Relaxed structures from a DFT study of the aqueous cleavage of the Si-Si bond of Si(OH)F-Si on an edge of a ten-atom cage cut from silicon and capped with H, as on a (100) face (a cluster model of silicon) by OH⁻; 3 further explicit waters

They can include metastable forms and fragments. Learned potentials proposed many of the starting structures.

The reactants' complex (1 F, 22 H, 5 O and 10 Si atoms, charge -1, singlet), relaxed in B3LYP-D4 in a continuum of water:
38
pbc="F F F"
O -1.583 -0.755 1.938
Si -0.28 -1.248 1.164
F 0.346 -2.591 1.906
Si -0.707 -1.945 -1.056
Si -1.286 -0.066 -2.337
Si 0.468 1.494 -2.32
Si 2.391 0.491 -3.218
Si 2.992 -1.374 -1.925
Si 1.224 -2.918 -1.966
Si 3.415 -0.676 0.276
Si 1.496 0.318 1.192
Si 0.945 2.18 -0.126
O -1.737 3.135 3.022
O -3.886 -2.076 1.622
O -2.908 1.451 1.222
O -1.208 0.606 4.264
H -2.148 2.607 2.292
H -1.827 -2.931 -1.093
H -1.579 -0.46 -3.744
H -2.518 0.565 -1.783
H 0.092 2.679 -3.146
H 2.134 0.069 -4.624
H 3.51 1.476 -3.238
H 4.22 -2.002 -2.497
H 0.989 -3.353 -3.372
H 1.597 -4.128 -1.179
H 3.822 -1.849 1.101
H 4.556 0.283 0.27
H 1.787 0.766 2.586
H -0.22 2.906 0.447
H 2.092 3.132 -0.161
H -0.929 3.504 2.633
H -4.398 -1.523 1.014
H -3.024 -1.588 1.735
H -2.401 0.615 1.429
H -2.764 1.611 0.278
H -1.342 0.068 3.441
H -1.334 1.527 3.953

The products' complex (1 F, 22 H, 5 O and 10 Si atoms, charge -1, singlet), relaxed in B3LYP-D4 in a continuum of water:
38
pbc="F F F"
O 1.52 -2.136 0.428
Si 0.026 -2.347 1.086
F -0.154 -3.992 1.079
Si -1.571 -1.711 -0.524
Si -0.542 -1.84 -2.628
Si 0.617 0.124 -3.174
Si -1.043 1.762 -3.43
Si -1.957 2.252 -1.326
Si -2.711 0.327 -0.194
Si -0.27 3.291 -0.074
Si 1.292 1.614 0.4
Si 2.221 0.83 -1.608
O -2.572 -1.394 3.588
O -0.17 -1.793 2.555
O 3.438 -0.957 1.938
O 1.607 -0.402 3.856
H 2.236 -1.712 0.97
H -2.658 -2.739 -0.51
H -1.556 -2.043 -3.704
H 0.371 -3.017 -2.658
H 1.314 -0.074 -4.48
H -2.094 1.253 -4.355
H -0.485 3.011 -4.02
H -3.122 3.172 -1.48
H -2.764 0.643 1.263
H -4.12 0.101 -0.63
H 0.349 4.4 -0.851
H -0.828 3.862 1.184
H 0.54 0.538 1.088
H 3.224 -0.241 -1.365
H 2.943 1.981 -2.226
H -1.669 -1.541 3.177
H 1.332 0.526 3.816
H 2.369 2.088 1.312
H 2.86 -0.703 2.706
H -2.919 -0.611 3.136
H 4.059 -1.611 2.293
H 0.889 -0.915 3.361

An intermediate (1 F, 22 H, 5 O and 10 Si atoms, charge -1, singlet), relaxed in B3LYP-D4 in a continuum of water:
38
pbc="F F F"
O 0.298 2.563 -1.223
Si 1.146 1.085 -1.23
F 1.049 1.103 -3.034
Si 0.01 -1 -1.314
Si -1.876 -1.28 0.059
Si -1.365 -1.067 2.334
Si 0.17 -2.752 2.889
Si 2.112 -2.487 1.599
Si 1.531 -2.673 -0.666
Si 2.967 -0.345 2.024
Si 1.457 1.26 1.209
Si -0.386 1.037 2.649
O 2.832 1.077 -1.369
O -3.363 1.561 -2.529
O -2.286 2.84 -0.358
O -1.298 1.565 -4.411
H 3.141 1.018 -2.287
H -0.444 -1.375 -2.691
H -2.951 -0.313 -0.301
H -2.434 -2.643 -0.189
H -2.605 -1.226 3.152
H -0.44 -4.091 2.648
H 0.51 -2.677 4.339
H 3.095 -3.553 1.962
H 2.766 -2.587 -1.499
H 0.949 -4.027 -0.905
H 4.299 -0.221 1.363
H 3.217 -0.231 3.493
H 2.07 2.582 1.583
H -1.43 2.073 2.383
H -0.008 1.195 4.085
H 0.088 2.884 -2.116
H -3.566 0.65 -2.269
H -3.019 1.985 -1.703
H -2.431 2.445 0.515
H -1.324 2.716 -0.541
H -2.006 1.544 -3.729
H -0.473 1.367 -3.924

An intermediate (1 F, 22 H, 5 O and 10 Si atoms, charge -1, singlet), relaxed in B3LYP-D4 in a continuum of water:
38
pbc="F F F"
O -1.981 1.725 2.977
Si -1.949 1.398 1.385
F -3.17 2.296 0.785
Si 0.046 2.032 0.343
Si -0.264 2.702 -1.896
Si 0.381 1.183 -3.566
Si 2.434 0.225 -2.966
Si 2.096 -1.079 -1.047
Si 1.714 0.414 0.721
Si 0.319 -2.581 -1.376
Si -1.726 -1.47 -1.732
Si -1.223 -0.512 -3.819
O 0.155 1.273 4.459
O -2.362 -0.172 1.15
O 0.398 -1.426 4.529
O -1.136 -2.31 2.452
H 0.942 1.641 4.029
H 0.471 3.26 1.083
H -1.694 3.086 -2.076
H 0.534 3.952 -2.063
H 0.558 1.983 -4.817
H 3.469 1.272 -2.718
H 2.933 -0.626 -4.085
H 3.366 -1.798 -0.718
H 1.388 -0.322 1.973
H 2.981 1.159 0.981
H 0.274 -3.401 -0.118
H 0.808 -3.544 -2.418
H -2.533 -2.664 -2.22
H -0.702 -1.415 -4.899
H -2.42 0.149 -4.432
H -1.165 1.555 3.536
H -2.241 -0.531 0.203
H 0.302 0.29 4.476
H 1.311 -1.705 4.36
H -0.121 -1.767 3.756
H -0.62 -2.732 1.747
H -1.57 -1.542 2.017
